Relaxed structures from a DFT study of an interstitial O2 molecule in amorphous In-Ga-Zn oxide (In:Ga:Zn = 3:1:1)

They can include metastable forms and reference structures, such as a clean host or a free molecule. Learned potentials proposed many of the starting structures, and made any amorphous part.

A periodic cell (Ga14In42O100Zn14, charge -1, net moment 1 μB), relaxed in r2SCAN:
170
Lattice="13.0672 0 0 0 13.0672 0 0 0 13.0672" pbc="T T T"
Ga 5.419 1.9 0.055
O 4.195 7.946 0.114
O 6.844 9.41 0.471
O 5.734 0.192 0.628
Ga 12.579 3.799 0.558
O 12.886 10.322 0.597
O 4.875 4.649 0.697
O 1.252 3.099 0.833
O 11.982 2.004 0.966
O 6.853 2.579 0.967
O 9.34 1.129 1.133
O 6.734 6.659 1.086
In 8.323 8.007 1.134
Ga 12.052 8.756 1.069
In 2.275 7.598 1.29
Zn 4.244 12.277 1.266
O 2.531 0.008 1.395
In 9.898 11.193 1.357
In 3.012 4.032 1.535
O 8.971 4.305 1.523
In 6.872 4.616 1.563
In 5.251 8.929 1.749
O 10.283 9.1 1.745
In 0.344 12.1 1.709
In 7.451 0.684 1.915
O 11.817 4.855 1.91
O 11.325 12.434 2.123
Ga 10.87 1.175 2.196
O 1.989 5.739 2.154
O 0.2 7.972 2.174
O 8.04 11.71 2.151
O 4.86 10.923 2.397
Ga 10.039 5.183 2.748
O 3.452 8.43 2.757
O 8.899 6.841 2.85
O 3.684 2.739 3.042
In 0.107 6.033 3.137
O 6.93 8.755 3.074
O 0.517 0.655 3.236
In 2.573 1.016 3.354
Ga 7.583 10.457 3.425
O 0.835 10.92 3.379
O 6.514 4.837 3.542
O 7.476 1.417 3.837
O 10.987 1.949 3.828
Zn 0.295 9.178 3.793
O 11.208 6.418 4
In 10.006 8.216 4.069
O 9.286 10.194 4.107
In 6.981 6.788 4.231
In 12.978 2.42 4.437
O 9.479 4.375 4.373
In 4.43 11.148 4.392
O 0.345 4.494 4.544
Zn 0.276 12.232 4.631
O 1.013 7.53 4.67
In 7.556 3.52 4.783
In 3.088 7.884 4.79
O 6.552 11.124 4.829
O 3.648 12.989 4.797
Zn 4.139 3.095 4.854
O 5.007 7.144 4.913
O 11.677 9.219 4.999
Zn 7.279 13.035 5.037
O 1.816 1.962 5.212
O 3.359 9.828 5.497
O 11.745 12.804 5.52
In 11.081 4.989 5.611
O 8.162 7.967 5.64
O 5.799 2.761 5.737
In 10.482 11.035 5.656
In 10.266 1.419 5.827
O 9.094 12.74 5.793
O 3.348 4.351 6.047
O 11.746 3.031 6.139
O 6.939 5.452 6.078
In 1.402 5.278 6.23
Zn 7.225 9.627 6.247
Zn 12.688 8.073 6.275
O 1.139 12.016 6.398
O 8.396 2.567 6.613
In 4.841 5.879 6.55
In 2.474 0.629 6.686
O 12.568 6.132 6.7
O 2.761 6.87 6.787
O 6.625 0.094 6.912
O 8.859 10.332 7.108
Ga 6.59 1.951 7.154
In 2.288 10.441 7.15
O 9.888 5.527 7.311
In 7.921 6.662 7.434
O 5.895 10.165 7.546
Zn 8.393 12.227 7.547
O 0.851 8.945 7.582
O 11.445 10.969 7.567
In 12.48 12.713 7.596
O 3.757 1.941 7.718
Zn 5.365 12.004 7.755
O 11.007 1.155 7.889
Zn 12.47 2.635 7.91
Zn 8.866 3.978 7.907
O 3.415 12.153 7.934
Ga 3.242 3.704 7.981
O 0.783 1.182 8.107
O 1.442 4.115 8.057
O 5.663 7.356 8.124
O 11.18 8.254 8.05
O 4.624 4.855 8.358
Ga 9.607 9.215 8.367
In 11.595 6.214 8.592
Zn 2.019 7.441 8.559
Ga 5.025 9.015 8.685
O 3.218 9.57 8.819
O 6.373 2.102 8.943
In 12.493 9.79 8.893
O 8.444 7.943 8.99
O 7.546 5.183 9.051
O 12.052 3.993 9.261
O 8.66 12.769 9.315
Zn 9.862 1.268 9.461
O 0.416 6.602 9.55
O 9.36 3.132 9.563
Ga 5.152 6.193 9.578
In 4.297 1.439 9.664
O 0.467 11.644 9.679
O 5.321 12.615 9.744
Zn 1.104 0.493 9.903
O 3.524 7.143 9.92
O 10.133 10.137 9.89
O 2.995 3.205 10.11
In 3.549 11.441 10.071
In 0.901 3.955 10.208
In 7.163 3.437 10.382
O 10.441 5.937 10.388
Ga 10.665 4.095 10.529
O 5.123 9.709 10.483
In 7.066 0.098 10.663
In 8.356 6.403 10.676
O 10.736 0.103 10.81
O 2.838 0.315 10.82
Ga 9.583 11.689 10.814
O 6.351 7.277 10.925
O 12.604 9.154 10.853
O 5.31 4.924 10.981
O 0.501 1.969 11.123
O 5.405 2.298 11.312
O 2.035 5.54 11.32
O 7.788 11.31 11.331
In 3.276 8.597 11.37
O 8 1.689 11.492
In 6.955 9.377 11.484
Ga 4.033 3.716 11.566
In 0.047 6.894 11.585
In 10.579 8.976 11.601
O 2.597 10.545 11.676
In 0.518 10.85 11.74
O 8.035 4.616 11.896
O 10.786 3.079 12.031
O 12.858 4.786 12.005
O 8.735 8.091 12.026
In 11.825 1.161 12.131
O 2.907 5.192 12.272
O 10.292 10.895 12.431
O 1.542 8.011 12.496
In 5.427 6.329 12.594
O 0.354 12.816 12.723
In 1.882 1.309 12.756
O 11.558 7.582 12.822
In 8.914 2.906 13.005
O 3.634 2.468 13.056

A periodic cell (Ga14In42O100Zn14, charge -1, net moment 1 μB), relaxed in HSE06:
170
Lattice="13.0672 0 0 0 13.0672 0 0 0 13.0672" pbc="T T T"
Ga 5.443 1.913 0.017
O 4.206 7.954 0.126
O 6.858 9.385 0.492
O 5.749 0.214 0.621
Ga 12.623 3.822 0.587
O 12.896 10.332 0.583
O 4.859 4.704 0.755
O 11.968 2.045 0.943
O 1.279 3.095 0.86
O 6.844 2.603 0.963
O 6.79 6.634 1.046
O 9.327 1.17 1.145
In 8.347 7.991 1.121
Ga 12.057 8.769 1.057
In 2.27 7.59 1.307
In 9.898 11.193 1.345
Zn 4.258 12.296 1.255
O 2.551 0.04 1.395
O 8.971 4.324 1.502
In 3.026 4.038 1.561
In 6.871 4.62 1.576
O 10.285 9.117 1.718
In 0.329 12.109 1.703
In 5.247 8.94 1.758
In 7.455 0.693 1.904
O 11.829 4.864 1.929
O 1.964 5.734 2.142
O 11.315 12.459 2.066
Ga 10.873 1.199 2.176
O 0.185 7.973 2.172
O 8.055 11.71 2.158
O 4.822 10.918 2.385
Ga 10.034 5.186 2.742
O 8.919 6.859 2.844
O 3.458 8.406 2.758
O 3.655 2.754 3.073
O 6.897 8.748 3.096
O 0.523 0.663 3.222
In 0.104 6.044 3.157
In 2.569 1.023 3.356
Ga 7.592 10.441 3.42
O 0.798 10.927 3.359
O 6.558 4.853 3.55
O 7.469 1.408 3.819
O 11.011 1.925 3.827
Zn 0.263 9.184 3.786
O 11.206 6.411 4.021
In 9.993 8.196 4.101
O 9.28 10.167 4.124
In 6.953 6.794 4.261
In 12.983 2.432 4.431
O 9.486 4.364 4.36
In 4.434 11.158 4.379
O 0.367 4.496 4.548
Zn 0.295 12.248 4.626
O 1.016 7.554 4.664
In 7.569 3.504 4.765
In 3.082 7.895 4.795
O 6.548 11.124 4.806
O 3.637 12.982 4.775
Zn 4.146 3.108 4.877
O 4.974 7.118 4.927
O 11.661 9.202 5.014
Zn 7.302 13.026 5.031
O 1.79 1.934 5.217
O 3.37 9.838 5.487
O 11.746 12.768 5.516
In 11.073 4.982 5.612
O 8.157 7.949 5.642
O 5.821 2.751 5.72
In 10.488 11.014 5.667
In 10.291 1.393 5.816
O 9.111 12.73 5.793
O 11.744 3.027 6.124
O 3.343 4.349 6.078
O 6.905 5.466 6.096
In 1.396 5.26 6.248
Zn 12.709 8.067 6.287
Zn 7.24 9.628 6.253
O 1.154 12.013 6.397
O 8.408 2.558 6.583
In 4.816 5.893 6.583
In 2.469 0.633 6.692
O 12.564 6.12 6.707
O 2.729 6.863 6.784
O 6.644 0.09 6.909
Ga 6.612 1.945 7.135
O 8.881 10.318 7.111
In 2.312 10.453 7.145
O 9.888 5.517 7.298
In 7.916 6.64 7.439
Zn 8.403 12.215 7.545
O 0.871 8.965 7.599
O 5.923 10.17 7.566
O 11.466 10.959 7.572
In 12.493 12.698 7.58
O 3.732 1.952 7.73
Zn 5.374 12.007 7.755
O 11.021 1.133 7.866
Zn 12.474 2.627 7.896
Zn 8.866 3.966 7.89
O 3.427 12.178 7.92
Ga 3.223 3.71 8.013
O 0.776 1.163 8.106
O 1.423 4.116 8.073
O 5.644 7.367 8.149
O 11.197 8.249 8.069
O 4.578 4.891 8.389
Ga 9.618 9.197 8.371
In 11.588 6.208 8.594
Zn 2 7.434 8.567
Ga 5.039 9.034 8.709
O 3.254 9.637 8.813
O 6.358 2.121 8.912
In 12.505 9.789 8.9
O 7.558 5.164 9.044
O 8.455 7.918 8.966
O 12.041 3.969 9.265
O 8.665 12.75 9.322
Zn 9.888 1.233 9.446
O 9.34 3.086 9.531
In 4.307 1.437 9.649
Ga 5.11 6.227 9.604
O 0.385 6.605 9.57
O 0.455 11.653 9.693
O 5.331 12.623 9.751
Zn 1.117 0.491 9.906
O 3.505 7.206 9.927
O 10.123 10.123 9.893
O 2.971 3.205 10.105
In 3.561 11.449 10.069
In 0.869 3.938 10.225
In 7.175 3.412 10.355
O 10.414 5.905 10.358
Ga 10.624 4.068 10.499
O 5.135 9.713 10.509
In 7.081 0.06 10.668
In 8.344 6.393 10.664
O 10.73 0.099 10.837
O 2.859 0.316 10.806
Ga 9.591 11.676 10.817
O 6.355 7.281 10.936
O 12.603 9.181 10.857
O 5.269 4.965 11.009
O 0.518 1.965 11.139
O 5.39 2.33 11.28
O 2.04 5.531 11.31
O 7.794 11.288 11.331
In 3.279 8.616 11.403
O 7.93 1.673 11.519
Ga 4.021 3.714 11.541
In 6.957 9.366 11.511
In 0.049 6.879 11.602
In 10.582 8.98 11.599
O 2.588 10.55 11.657
In 0.518 10.87 11.735
O 8.045 4.591 11.846
O 10.736 3.028 11.971
O 12.865 4.776 12.027
O 8.746 8.084 12.015
In 11.836 1.179 12.122
O 2.878 5.192 12.243
O 10.283 10.883 12.431
O 1.556 7.977 12.509
In 5.433 6.34 12.613
O 0.366 12.835 12.733
In 1.895 1.324 12.776
O 11.569 7.597 12.807
O 3.655 2.492 13.044
In 8.904 2.916 12.992

A periodic cell (Ga14In42O100Zn14, charge -2), relaxed in r2SCAN:
170
Lattice="13.0672 0 0 0 13.0672 0 0 0 13.0672" pbc="T T T"
Ga 5.401 1.937 0.045
O 4.198 7.958 0.116
O 6.866 9.417 0.474
O 5.709 0.214 0.615
Ga 12.605 3.779 0.64
O 12.911 10.327 0.6
O 4.9 4.629 0.712
O 11.905 2.023 0.957
O 6.856 2.578 0.959
O 1.235 3.016 0.95
O 6.725 6.66 1.029
Ga 12.088 8.751 1.048
In 8.325 7.99 1.118
O 9.312 1.101 1.15
In 2.291 7.599 1.299
Zn 4.237 12.271 1.252
In 9.883 11.171 1.372
O 2.523 13.062 1.394
In 2.995 4.057 1.463
O 8.993 4.291 1.52
In 6.896 4.629 1.533
In 5.267 8.925 1.741
In 0.333 12.095 1.72
O 10.316 9.077 1.751
In 7.418 0.669 1.913
O 11.826 4.838 1.979
O 11.311 12.423 2.13
Ga 10.845 1.162 2.209
O 1.976 5.743 2.151
O 0.216 7.982 2.187
O 8.021 11.695 2.168
O 4.864 10.922 2.384
Ga 10.043 5.172 2.76
O 8.906 6.834 2.837
O 3.469 8.432 2.766
O 3.67 2.769 3.011
O 6.935 8.742 3.075
O 0.498 0.66 3.235
In 0.115 6.05 3.165
In 2.553 1.055 3.322
O 0.833 10.932 3.398
O 6.544 4.843 3.517
Ga 7.574 10.444 3.455
O 7.455 1.398 3.835
O 10.974 1.937 3.842
Zn 0.303 9.187 3.805
O 11.207 6.438 4.023
In 10.027 8.233 4.029
O 9.295 10.203 4.098
In 6.994 6.782 4.235
In 12.963 2.435 4.438
O 9.485 4.374 4.383
In 4.412 11.162 4.374
O 0.331 4.508 4.572
Zn 0.263 12.252 4.642
O 1.021 7.533 4.678
Zn 4.11 3.112 4.83
In 7.548 3.515 4.773
In 3.099 7.89 4.805
O 6.529 11.107 4.848
O 3.625 13.004 4.756
O 5.008 7.118 4.898
O 11.678 9.235 4.998
Zn 7.269 13.022 5.044
O 1.809 1.98 5.195
O 3.348 9.844 5.489
O 11.732 12.806 5.546
In 11.079 4.999 5.627
O 8.139 7.979 5.643
O 5.778 2.757 5.708
In 10.47 11.035 5.676
O 9.083 12.741 5.81
In 10.268 1.418 5.86
O 3.338 4.363 6.039
O 6.969 5.421 6.07
O 11.741 3.037 6.154
In 1.404 5.293 6.251
Zn 12.672 8.082 6.279
Zn 7.154 9.587 6.323
O 1.129 12.043 6.402
In 4.855 5.858 6.538
O 8.37 2.553 6.597
In 2.481 0.647 6.667
O 12.56 6.143 6.714
O 2.773 6.888 6.799
O 6.595 0.073 6.914
Ga 6.545 1.938 7.134
O 8.818 10.326 7.121
In 2.29 10.479 7.149
O 9.873 5.527 7.326
In 7.915 6.683 7.43
O 0.851 8.974 7.543
O 5.8 10.071 7.605
O 11.422 10.976 7.587
Zn 8.376 12.23 7.56
In 12.48 12.72 7.635
O 3.774 1.952 7.691
Zn 5.368 11.932 7.765
O 11.015 1.174 7.922
Zn 12.504 2.671 7.925
Zn 8.824 3.983 7.872
O 3.427 12.188 7.912
Ga 3.229 3.702 8.007
O 5.766 7.324 8.043
O 11.179 8.268 8.035
O 0.795 1.206 8.096
O 1.431 4.132 8.065
O 4.627 4.844 8.343
Ga 9.607 9.224 8.374
In 11.597 6.236 8.61
Zn 2.026 7.459 8.566
Ga 4.911 8.879 8.771
O 6.369 2.112 8.924
O 3.145 9.654 8.863
In 12.513 9.788 8.884
O 8.481 7.924 9.007
O 7.451 5.226 9.082
O 12.086 4.018 9.291
O 8.652 12.762 9.326
Zn 9.843 1.274 9.49
O 9.33 3.153 9.519
Ga 5.353 6.131 9.517
O 0.396 6.738 9.538
In 4.317 1.43 9.643
O 0.46 11.695 9.648
O 3.784 7.353 9.75
O 5.331 12.606 9.738
Zn 1.143 0.523 9.885
O 10.119 10.125 9.905
O 3.009 3.163 10.058
In 3.562 11.44 10.088
In 0.93 3.973 10.291
In 7.159 3.422 10.392
O 10.435 5.921 10.385
Ga 10.658 4.08 10.512
O 5.113 9.728 10.52
In 7.061 0.073 10.682
In 8.375 6.398 10.706
O 10.738 0.078 10.811
O 2.855 0.308 10.821
Ga 9.589 11.67 10.834
O 6.387 7.274 10.945
O 12.621 9.227 10.851
O 5.356 4.9 10.954
O 0.529 1.968 11.14
O 2.085 5.597 11.11
O 5.399 2.305 11.301
In 3.27 8.593 11.368
O 7.794 11.299 11.353
O 8 1.67 11.478
Ga 3.995 3.763 11.514
In 6.958 9.364 11.484
In 0.169 6.752 11.635
In 10.63 8.954 11.594
O 2.595 10.554 11.702
In 0.524 10.884 11.73
O 10.708 2.965 11.929
O 8.066 4.593 11.897
O 8.777 8.088 12.039
In 11.833 1.161 12.116
O 12.788 4.709 12.091
O 2.933 5.18 12.248
O 1.561 8.02 12.505
O 10.293 10.867 12.452
In 5.352 6.301 12.568
O 0.341 12.826 12.736
In 1.89 1.295 12.766
O 11.641 7.566 12.795
O 3.613 2.48 13.023
In 8.916 2.873 13.009

A periodic cell (Ga14In42O100Zn14, charge -2), relaxed in HSE06:
170
Lattice="13.0672 0 0 0 13.0672 0 0 0 13.0672" pbc="T T T"
Ga 5.427 1.937 0.018
O 4.208 7.96 0.132
O 6.876 9.382 0.489
O 5.727 0.223 0.62
Ga 12.619 3.788 0.647
O 12.981 10.364 0.566
O 4.881 4.655 0.753
O 11.895 2.047 0.94
O 1.245 3.016 0.937
O 6.848 2.587 0.968
O 6.746 6.619 1.01
Ga 12.181 8.786 0.996
In 8.316 7.943 1.08
O 9.305 1.119 1.161
Zn 4.241 12.287 1.239
In 2.31 7.572 1.314
O 2.53 0.02 1.388
In 9.903 11.186 1.359
In 2.998 4.04 1.476
O 8.985 4.301 1.496
In 6.885 4.616 1.557
In 0.354 12.124 1.7
In 5.263 8.932 1.755
O 10.435 9.132 1.754
In 7.428 0.665 1.916
O 11.838 4.845 1.983
O 1.967 5.724 2.138
O 11.329 12.444 2.08
Ga 10.855 1.176 2.195
O 0.241 7.985 2.177
O 8.061 11.673 2.199
O 4.817 10.911 2.367
Ga 10.047 5.173 2.73
O 9.001 6.883 2.768
O 3.483 8.398 2.775
O 3.639 2.775 3.039
O 6.907 8.719 3.092
O 0.502 0.683 3.223
In 0.133 6.047 3.171
In 2.549 1.052 3.326
O 0.862 10.965 3.363
O 6.619 4.898 3.534
Ga 7.599 10.402 3.473
O 7.452 1.392 3.824
O 10.995 1.919 3.841
In 10.221 8.28 3.822
Zn 0.366 9.213 3.777
O 11.251 6.439 4.027
O 9.294 10.121 4.147
In 6.963 6.815 4.299
In 12.97 2.45 4.439
O 9.492 4.397 4.359
In 4.412 11.167 4.357
O 0.372 4.506 4.567
Zn 0.272 12.262 4.625
O 1.041 7.555 4.663
O 3.622 12.995 4.738
In 7.555 3.539 4.793
In 3.101 7.89 4.823
O 6.524 11.109 4.821
Zn 4.101 3.1 4.86
O 4.96 7.058 4.921
O 11.737 9.259 4.971
Zn 7.288 13.015 5.039
O 1.794 1.954 5.2
O 3.365 9.847 5.485
O 11.73 12.765 5.533
In 11.056 5.016 5.627
O 5.793 2.735 5.692
In 10.471 11 5.693
In 10.289 1.391 5.841
O 7.968 7.962 5.751
O 9.101 12.725 5.804
O 11.731 3.047 6.133
O 3.328 4.346 6.075
O 6.923 5.385 6.115
In 1.393 5.269 6.269
Zn 12.709 8.075 6.258
Zn 7.128 9.602 6.362
O 1.143 12.037 6.39
O 8.386 2.552 6.577
In 4.827 5.842 6.576
In 2.473 0.648 6.673
O 12.556 6.138 6.714
O 2.733 6.869 6.808
O 6.62 0.074 6.917
Ga 6.574 1.937 7.121
O 8.829 10.317 7.136
In 2.306 10.487 7.141
O 9.869 5.527 7.315
In 7.859 6.661 7.465
O 0.861 8.991 7.55
O 11.436 10.974 7.588
Zn 8.391 12.219 7.558
In 12.495 12.706 7.608
O 3.748 1.952 7.707
O 5.806 10.11 7.651
Zn 5.364 11.969 7.772
O 11.028 1.151 7.89
Zn 12.495 2.67 7.906
Zn 8.826 3.982 7.88
O 3.426 12.207 7.904
Ga 3.202 3.694 8.033
O 11.174 8.268 8.047
O 0.784 1.197 8.077
O 1.407 4.124 8.078
O 5.704 7.331 8.107
O 4.562 4.876 8.386
Ga 9.591 9.197 8.383
In 11.576 6.237 8.606
Zn 1.988 7.452 8.573
Ga 4.911 8.923 8.795
O 6.354 2.13 8.901
O 3.168 9.702 8.854
In 12.508 9.782 8.876
O 8.464 7.906 9.016
O 7.5 5.183 9.072
O 12.073 4 9.296
O 8.658 12.745 9.335
Zn 9.874 1.236 9.467
O 9.327 3.1 9.506
In 4.326 1.442 9.642
Ga 5.213 6.183 9.57
O 0.353 6.747 9.555
O 0.453 11.719 9.632
O 3.698 7.391 9.799
O 5.332 12.624 9.758
Zn 1.15 0.539 9.87
O 10.096 10.105 9.91
O 2.992 3.155 10.062
In 3.563 11.459 10.082
In 0.902 3.958 10.294
In 7.16 3.408 10.37
O 10.405 5.895 10.361
Ga 10.626 4.061 10.492
O 5.108 9.73 10.552
In 7.077 0.039 10.684
In 8.35 6.38 10.692
O 10.726 0.07 10.844
O 2.862 0.318 10.805
O 12.613 9.287 10.844
Ga 9.593 11.652 10.838
O 5.315 4.941 10.973
O 6.374 7.281 10.966
O 0.53 1.973 11.137
O 2.064 5.553 11.123
O 5.381 2.351 11.286
O 7.793 11.273 11.35
In 3.265 8.628 11.415
O 7.923 1.657 11.513
Ga 3.978 3.765 11.512
In 6.954 9.349 11.501
In 0.186 6.727 11.643
In 10.634 8.949 11.585
O 2.585 10.575 11.681
In 0.524 10.936 11.694
O 10.675 2.945 11.906
O 8.062 4.57 11.86
O 8.789 8.068 12.039
In 11.838 1.182 12.107
O 12.774 4.706 12.098
O 2.885 5.146 12.24
O 1.574 7.986 12.525
O 10.281 10.842 12.455
In 5.351 6.299 12.593
O 0.35 12.861 12.726
In 1.898 1.315 12.762
O 11.68 7.597 12.772
O 3.632 2.475 13.027
In 8.9 2.875 12.999

A periodic cell (Ga14In42O98Zn14), relaxed in r2SCAN:
168
Lattice="13.0672 0 0 0 13.0672 0 0 0 13.0672" pbc="T T T"
Ga 5.431 1.908 0.035
O 3.666 2.475 0.107
O 3.932 5.076 0.069
O 4.216 8.108 0.081
O 6.843 9.409 0.446
Ga 12.555 3.814 0.484
O 5.777 0.227 0.638
O 12.908 10.331 0.575
O 1.194 3.048 0.827
O 11.93 2.021 0.958
O 6.778 2.729 0.965
O 6.672 6.588 1.017
O 9.311 1.158 1.132
In 8.29 8.015 1.107
Ga 12.066 8.775 1.074
In 2.334 7.555 1.251
Zn 4.263 12.353 1.303
O 2.537 0.027 1.407
In 9.893 11.204 1.368
O 9.167 4.241 1.493
In 7.172 4.682 1.54
In 2.87 4.01 1.563
In 5.226 9.037 1.738
In 0.353 12.12 1.703
O 10.299 9.11 1.758
In 7.442 0.737 1.923
O 11.878 4.899 1.862
O 0.243 7.991 2.146
O 8.036 11.745 2.149
O 11.325 12.451 2.108
Ga 10.854 1.189 2.197
O 2.033 5.771 2.261
O 4.896 11.002 2.433
Ga 10.136 5.198 2.74
O 3.449 8.467 2.727
O 8.89 6.818 2.768
O 3.674 2.77 3.035
O 6.937 8.766 3.026
In 0.123 6.066 3.126
O 0.521 0.666 3.241
In 2.575 1.029 3.37
Ga 7.578 10.48 3.408
O 0.84 10.933 3.366
O 6.548 4.847 3.463
O 7.452 1.457 3.843
O 10.981 1.96 3.829
Zn 0.311 9.188 3.775
O 11.207 6.438 3.965
In 10.008 8.236 4.004
O 9.28 10.206 4.088
In 6.978 6.806 4.205
In 12.979 2.423 4.436
O 9.488 4.41 4.352
In 4.448 11.18 4.434
O 0.306 4.513 4.538
Zn 0.289 12.234 4.63
O 1.015 7.542 4.676
In 3.092 7.898 4.748
Zn 4.197 3.115 4.815
In 7.564 3.555 4.79
O 6.57 11.136 4.832
O 3.668 13.025 4.828
O 5.008 7.152 4.872
O 11.676 9.224 4.973
Zn 7.289 13.058 5.035
O 1.814 1.963 5.227
O 3.375 9.827 5.494
O 11.757 12.806 5.514
In 11.098 4.994 5.599
O 8.17 7.973 5.602
In 10.491 11.04 5.632
In 10.286 1.425 5.83
O 5.81 2.802 5.772
O 9.103 12.753 5.778
O 3.353 4.38 5.975
O 6.944 5.472 6.039
O 11.754 3.039 6.139
In 1.395 5.329 6.185
Zn 7.249 9.642 6.227
Zn 12.675 8.106 6.272
O 1.155 11.991 6.398
In 4.85 5.913 6.525
O 8.412 2.586 6.62
In 2.476 0.616 6.697
O 12.567 6.161 6.689
O 2.78 6.877 6.773
O 6.637 0.12 6.915
O 8.877 10.335 7.094
Ga 6.62 1.974 7.177
In 2.295 10.402 7.154
O 9.909 5.522 7.306
In 7.966 6.657 7.399
O 5.917 10.204 7.527
O 11.448 10.962 7.547
Zn 8.407 12.226 7.527
O 0.847 8.925 7.605
In 12.494 12.706 7.585
O 3.71 1.96 7.785
Ga 3.236 3.738 7.828
Zn 5.372 12.047 7.769
O 11.047 1.166 7.881
Zn 12.54 2.658 7.891
Zn 8.898 3.972 7.929
O 1.44 4.108 7.995
O 3.412 12.107 7.952
O 0.804 1.172 8.086
O 5.64 7.362 8.116
O 11.203 8.253 8.077
O 4.622 4.837 8.315
Ga 9.63 9.231 8.362
In 11.63 6.212 8.583
Zn 2.089 7.442 8.566
Ga 5.059 9.048 8.653
O 3.218 9.456 8.804
In 12.497 9.812 8.893
O 6.392 2.121 8.973
O 7.596 5.195 9.035
O 8.456 7.953 8.953
O 12.053 4.013 9.238
O 8.691 12.79 9.288
Zn 9.91 1.272 9.427
Ga 5.119 6.187 9.539
O 9.361 3.12 9.603
O 0.522 6.447 9.591
In 4.269 1.562 9.729
O 0.407 11.689 9.68
O 5.296 12.707 9.741
Zn 1.086 0.541 9.901
O 10.144 10.159 9.892
O 3.482 7.009 10.026
In 3.569 11.491 10.072
In 0.908 4.111 10.187
O 2.911 3.427 10.317
In 7.136 3.502 10.407
O 10.483 5.972 10.389
O 5.119 9.773 10.443
Ga 10.661 4.119 10.494
In 7.087 0.151 10.587
In 8.372 6.442 10.652
O 2.834 0.379 10.824
O 12.626 9.133 10.844
Ga 9.583 11.709 10.826
O 10.678 0.163 10.871
O 5.403 4.967 10.942
O 6.38 7.365 10.879
O 0.493 2.002 11.103
O 5.343 2.422 11.331
In 3.268 8.628 11.301
O 7.778 11.357 11.302
O 7.904 1.739 11.546
In 6.956 9.43 11.456
In 0.014 6.925 11.573
In 10.583 8.995 11.604
O 2.555 10.557 11.604
Ga 4.03 3.885 11.688
In 0.488 10.895 11.72
O 8.103 4.646 11.916
O 0.1 4.867 12.042
O 8.74 8.108 12.024
In 11.873 1.18 12.127
O 10.916 3.211 12.053
O 1.633 7.84 12.427
O 10.286 10.904 12.437
In 5.388 6.468 12.503
In 1.915 1.343 12.728
O 0.379 12.838 12.721
O 11.553 7.604 12.829
In 9.001 2.887 12.944
